Relaxed surfaces of ScAlRu (Cmcm)

Miller indices refer to the conventional cell with roughly a = 5.2 Å, b = 9.0 Å, c = 8.4 Å. A slab's termination, or an adsorbate's site, needn't be the most stable one. Unless it was free, the lattice is the bulk crystal's, which may come from another functional.

A (132) slab (20 Al, 20 Ru and 20 Sc atoms, net moment 5.9 μB), relaxed in r2SCAN:
60
Lattice="9.2057 0 0 -0.2588 9.85 0 0 0 25.8182" pbc="T T F"
Ru 5.789 9.39 7.804
Sc 1.325 0.487 8.264
Sc 2.759 5.521 8.326
Al 5.23 3.888 8.417
Al -0.113 6.612 8.367
Al 4.445 1.392 8.522
Al 3.562 8.594 8.53
Ru 7.987 8.858 8.696
Ru 0.37 4.221 8.813
Sc 5.918 6.855 8.767
Sc 7.475 1.826 8.862
Ru 2.885 3.173 9.547
Ru 1.375 8.161 9.717
Sc 5.841 9.407 10.429
Sc 7.559 4.49 10.454
Al 0.727 2.492 10.589
Ru 5.377 2.472 10.693
Al 4.494 4.897 10.66
Ru 3.627 7.324 10.707
Al -0.001 0.027 10.787
Al 8.219 7.372 10.77
Sc 3.029 0.505 10.991
Sc 1.362 5.411 10.966
Ru 7.656 1.838 11.802
Ru 6.018 6.69 11.819
Sc 3.041 3.097 12.606
Sc 1.44 8.037 12.59
Ru 0.872 1.139 12.914
Al 5.453 1.166 12.851
Al 0 3.575 12.909
Ru 8.333 6.012 12.904
Al 4.473 8.5 12.909
Al 3.752 5.984 12.967
Sc 6.165 4.053 13.212
Sc 7.507 8.964 13.228
Ru 3.187 0.461 14
Ru 1.549 5.313 14.016
Sc 6.177 6.645 14.827
Sc 7.844 1.739 14.852
Al 0.001 7.123 15.031
Al 0.728 9.629 15.048
Ru 3.829 4.678 15.125
Ru 5.32 9.677 15.111
Al 4.711 2.253 15.158
Al 8.479 4.658 15.23
Sc 1.647 2.66 15.364
Sc 3.106 7.593 15.389
Ru 7.572 8.839 16.101
Ru 6.32 3.977 16.271
Ru 8.835 2.93 17.005
Sc 1.731 5.324 16.957
Sc 3.287 0.295 17.051
Ru 0.96 8.142 17.122
Al 4.761 5.758 17.296
Al 5.384 8.407 17.288
Al 3.976 3.262 17.401
Al 0.113 0.539 17.451
Sc 6.447 1.629 17.492
Sc 7.881 6.663 17.554
Ru 3.158 7.61 18.014

A (110) slab (12 Al, 12 Ru and 12 Sc atoms, net moment 5.5 μB), relaxed in r2SCAN:
36
Lattice="5.1633 0 0 0 8.3923 0 0 0 27.1868" pbc="T T F"
Sc 2.69 4.721 7.538
Ru 4.641 6.294 7.502
Sc 2.69 7.867 7.538
Al 1.35 2.098 8.17
Ru 3.818 2.098 8.407
Al 0.041 4.227 8.95
Al 0.041 8.361 8.95
Ru 1.304 6.294 9.688
Al 3.821 6.294 9.865
Sc 2.628 0.565 10.538
Sc 2.628 3.631 10.538
Ru 0.108 2.098 10.555
Sc 0.182 4.756 12.034
Sc 0.182 7.833 12.034
Ru 2.694 6.294 12.069
Ru 1.504 2.098 12.776
Al 4.143 2.098 12.804
Al 2.812 0 13.593
Al 2.812 4.196 13.593
Al 1.482 6.294 14.383
Ru 4.121 6.294 14.411
Ru 2.931 2.098 15.117
Sc 0.279 0.56 15.153
Sc 0.279 3.636 15.153
Sc 2.997 4.762 16.649
Ru 0.354 6.294 16.632
Sc 2.997 7.827 16.649
Al 1.804 2.098 17.322
Ru 4.321 2.098 17.499
Al 0.42 0.031 18.237
Al 0.42 4.165 18.237
Ru 1.807 6.294 18.779
Al 4.275 6.294 19.017
Sc 2.934 0.525 19.649
Sc 2.934 3.671 19.649
Ru 0.984 2.098 19.685

A (010) slab (12 Al, 12 Ru and 12 Sc atoms, net moment 5.1 μB), relaxed in r2SCAN:
36
Lattice="5.3891 0 0 0 8.3923 0 0 0 26.836" pbc="T T F"
Al 0 2.098 7.325
Sc 2.695 0.425 7.637
Sc 2.695 3.772 7.637
Ru 1.447 6.294 8.531
Ru 3.942 6.294 8.531
Al 0 0.002 8.92
Al 0 4.194 8.92
Ru 1.386 2.098 9.62
Ru 4.003 2.098 9.62
Sc 2.695 4.778 10.514
Sc 2.695 7.811 10.514
Al 0 6.294 10.622
Al 2.695 2.098 11.802
Sc 0 0.577 11.963
Sc 0 3.619 11.963
Ru 1.319 6.294 12.757
Ru 4.07 6.294 12.757
Al 2.695 0 13.418
Al 2.695 4.196 13.418
Ru 1.319 2.098 14.079
Ru 4.07 2.098 14.079
Sc 0 4.774 14.873
Sc 0 7.815 14.873
Al 2.695 6.294 15.034
Al 0 2.098 16.214
Sc 2.695 0.582 16.322
Sc 2.695 3.614 16.322
Ru 1.386 6.294 17.216
Ru 4.003 6.294 17.216
Al 0 4.198 17.916
Al 0 8.39 17.916
Ru 1.447 2.098 18.305
Ru 3.942 2.098 18.305
Sc 2.695 4.621 19.199
Sc 2.695 7.968 19.199
Al 0 6.294 19.511

A (111) slab (24 Al, 24 Ru and 24 Sc atoms, net moment 8.8 μB), relaxed in r2SCAN:
72
Lattice="5.1633 0 0 -0.4614 19.1377 0 0 0 26.9954" pbc="T T F"
Al -0.003 15.694 7.535
Sc 0.074 9.955 7.981
Sc 2.546 0.298 8.088
Ru -0.167 13.334 8.058
Ru 2.284 4.559 8.341
Sc 2.382 14.098 8.426
Sc 4.843 4.588 8.558
Al 1.208 7.038 8.977
Ru 3.754 7.164 9.205
Al 3.44 16.975 9.185
Ru 0.913 17.261 9.182
Al 2.542 9.394 9.436
Al 5.133 0.152 9.583
Ru 1.085 11.608 9.606
Ru 3.738 2.309 9.746
Al 1.266 2.411 9.666
Al 3.728 11.732 9.669
Sc -0.185 14.519 10.281
Sc 2.438 4.933 10.676
Sc -0.059 9.256 10.976
Ru 2.275 15.844 11.093
Sc 2.177 18.987 11.125
Ru -0.15 6.275 11.165
Al 2.413 13.228 11.39
Al 5.057 3.675 11.554
Ru 2.547 10.639 11.745
Ru 0.098 1.177 11.918
Sc 2.588 7.633 11.885
Sc -0.282 17.193 11.878
Sc -0.108 11.993 12.467
Sc 2.57 2.458 12.665
Al 1.055 14.675 13.134
Ru 3.688 14.7 13.146
Ru 1.262 5.13 13.306
Al 3.819 5.129 13.303
Al 0 7.36 13.498
Al 2.351 16.929 13.498
Al 1.344 9.592 13.693
Ru 3.902 9.59 13.69
Ru 1.475 0.02 13.85
Al 4.108 0.046 13.861
Sc 2.593 12.263 14.331
Sc 0.108 2.728 14.528
Sc 2.575 7.088 15.11
Ru -0.098 13.543 15.078
Sc -0.18 16.665 15.117
Ru 2.616 4.082 15.25
Al 0.106 11.045 15.441
Al 2.75 1.493 15.605
Ru 0.15 8.445 15.83
Sc 2.525 14.871 15.871
Ru 2.427 18.014 15.902
Sc 0.059 5.464 16.019
Sc 2.726 9.788 16.319
Sc 0.185 0.202 16.715
Ru 1.425 12.412 17.25
Al 1.435 2.988 17.326
Al 3.897 12.31 17.329
Ru 4.078 3.113 17.39
Al 0.03 14.569 17.413
Al 2.622 5.327 17.559
Ru 1.41 7.557 17.79
Ru 3.789 16.598 17.814
Al 1.262 16.883 17.811
Al 3.956 7.683 18.018
Sc 0.32 10.133 18.437
Sc 2.782 0.622 18.569
Ru 2.879 10.162 18.655
Ru 0.167 1.387 18.937
Sc 2.617 14.423 18.908
Sc -0.074 4.765 19.014
Al 4.705 18.164 19.461

A (101) slab (20 Al, 20 Ru and 20 Sc atoms, net moment 8.5 μB), relaxed in r2SCAN:
60
Lattice="8.809 0 0 0 9.9736 0 0 0 26.2366" pbc="T T F"
Al 1.562 4.503 7.576
Sc 5.87 5.705 8.31
Sc 7.389 0.844 8.413
Al 0.061 6.467 8.535
Al 4.301 1.54 8.551
Ru 3.713 4.113 8.64
Ru 0.778 9.091 8.741
Ru 8.204 4.06 8.77
Sc 2.979 6.909 8.925
Ru 4.986 9.16 8.892
Sc 1.455 1.893 9
Al 7.245 8.178 9.631
Al 5.959 3.186 9.725
Sc 1.472 4.543 10.543
Sc 2.951 9.549 10.554
Ru 8.105 2.441 10.784
Ru 5.11 7.447 10.775
Ru 0.735 7.504 10.831
Ru 3.696 2.514 10.906
Al 4.438 4.983 10.878
Al 8.757 9.964 10.925
Sc 5.808 0.458 11.106
Sc 7.395 5.477 11.086
Al 1.551 1.785 12.025
Al 2.852 6.779 12.007
Sc 5.861 3.026 12.787
Sc 7.351 8.024 12.786
Ru 0.667 6.058 13.046
Ru 3.705 1.063 13.113
Al 0 3.531 13.118
Ru 5.104 5.998 13.123
Al 4.404 8.518 13.118
Ru 8.142 1.004 13.191
Sc 2.948 4.036 13.45
Sc 1.458 9.012 13.451
Al 5.957 0.282 14.23
Al 7.258 5.277 14.212
Sc 3.001 6.604 15.13
Sc 1.414 1.585 15.151
Ru 5.113 4.547 15.331
Al 0.052 7.071 15.312
Al 4.371 2.078 15.359
Ru 8.074 9.531 15.405
Ru 0.704 4.62 15.452
Ru 3.699 9.589 15.462
Sc 7.337 2.519 15.694
Sc 5.858 7.486 15.683
Al 2.85 3.876 16.512
Al 1.564 8.857 16.606
Sc 7.354 5.169 17.237
Sc 5.83 0.153 17.311
Ru 3.823 7.875 17.344
Ru 0.605 3.002 17.467
Ru 8.031 7.944 17.495
Ru 5.096 2.948 17.597
Al 8.748 0.595 17.701
Al 4.508 5.522 17.685
Sc 1.42 6.218 17.824
Sc 2.939 1.356 17.926
Al 7.246 2.559 18.66

A (130) slab (16 Al, 16 Ru and 16 Sc atoms, net moment 5.8 μB), relaxed in r2SCAN:
48
Lattice="8.3923 0 0 0 9.2057 0 0 0 25.1691" pbc="T T F"
Al 6.294 5.438 7.593
Ru 6.294 1.153 7.725
Al 0.016 9.14 8.592
Al 4.18 9.14 8.592
Sc 4.766 2.903 8.702
Sc 7.823 2.903 8.702
Ru 6.294 7.71 8.791
Sc 0.429 6.214 8.865
Sc 3.767 6.214 8.865
Ru 2.098 1.44 9.08
Al 2.098 3.777 9.841
Ru 2.098 8.281 9.88
Ru 6.294 5.308 10.05
Al 6.294 0.712 10.12
Ru 2.098 5.989 11.221
Sc 0.593 1.458 11.321
Sc 3.603 1.458 11.321
Al 4.204 4.468 11.282
Al 8.384 4.468 11.282
Sc 4.778 7.542 11.326
Sc 7.81 7.542 11.326
Ru 6.294 2.925 11.366
Al 2.098 8.184 12.466
Ru 6.294 0.568 12.587
Ru 2.098 3.647 12.582
Al 6.294 5.236 12.704
Ru 2.098 1.289 13.803
Sc 4.789 2.757 13.848
Sc 7.8 2.757 13.848
Sc 0.582 5.878 13.843
Sc 3.614 5.878 13.843
Ru 6.294 7.431 13.948
Al 0.008 8.953 13.887
Al 4.188 8.953 13.887
Al 2.098 3.503 15.049
Ru 2.098 8.113 15.119
Al 6.294 0.437 15.328
Ru 6.294 5.139 15.289
Ru 6.294 2.775 16.089
Sc 4.625 7.206 16.304
Sc 7.964 7.206 16.304
Ru 2.098 5.71 16.378
Sc 0.57 1.312 16.467
Sc 3.627 1.312 16.467
Al 4.212 4.281 16.577
Al 8.376 4.281 16.577
Ru 2.098 3.062 17.444
Al 2.098 7.982 17.576

A (221) slab (20 Al, 20 Ru and 20 Sc atoms, net moment 6.9 μB), relaxed in r2SCAN with the first 23 atoms held:
60
Lattice="5.1633 0 0 2.351 17.4027 0 0 0 25.6419" pbc="T T F"
Al 2.351 5.261 11.011
Sc 4.987 1.344 11.541
Ru 2.466 2.834 11.931
Al 3.685 11.548 11.887
Ru 6.206 11.543 11.903
Sc 4.879 14.302 11.884
Al 2.351 9.309 12.119
Ru 3.66 7.074 12.336
Ru 2.236 15.783 12.307
Sc 4.987 4.315 12.355
Al 1.017 7.069 12.352
Sc 4.879 17.273 12.697
Al 2.351 13.356 13.228
Sc 4.987 9.438 13.758
Al 1.334 2.239 14.103
Ru 3.855 2.235 14.12
Sc 2.528 4.994 14.101
Ru 2.466 10.928 14.148
Al 0 0 14.336
Ru 5.048 6.474 14.524
Sc 4.987 12.409 14.572
Ru 3.66 15.168 14.553
Al 6.181 15.164 14.569
Al 6.136 12.64 7.451
Sc 2.172 15.524 7.577
Ru 4.57 5.322 7.718
Al 4.816 10.278 7.652
Ru 3.458 12.614 7.714
Al 3.417 7.818 7.795
Sc 2.007 5.286 7.903
Ru 4.174 16.988 7.93
Ru 5.908 8.014 8.076
Sc 5.127 1.245 8.258
Al 4.731 14.564 8.742
Sc 2.233 10.55 9.191
Al 3.695 3.54 9.524
Ru 1.004 3.465 9.657
Ru 4.853 12.036 9.703
Al 2.408 1.24 9.864
Sc 4.835 6.255 9.882
Ru 5.985 16.391 9.973
Ru 2.181 7.723 10.074
Sc 2.162 13.566 10.127
Al 3.341 16.36 10.18
Sc 4.899 9.194 10.486
Sc 2.543 7.952 14.931
Al 5.087 3.975 15.505
Sc 2.664 0.205 15.868
Ru 0.394 1.432 16.346
Al 6.49 10.344 16.282
Sc 2.435 13.067 16.25
Ru 3.889 10.201 16.459
Ru 1.377 5.843 16.585
Al 5.231 8.076 16.569
Ru 5.177 14.43 16.691
Sc 2.408 3.193 16.792
Al 3.844 5.891 16.853
Sc 2.574 16.03 16.99
Al 4.895 12.172 17.574
Sc 2.751 8.478 17.972
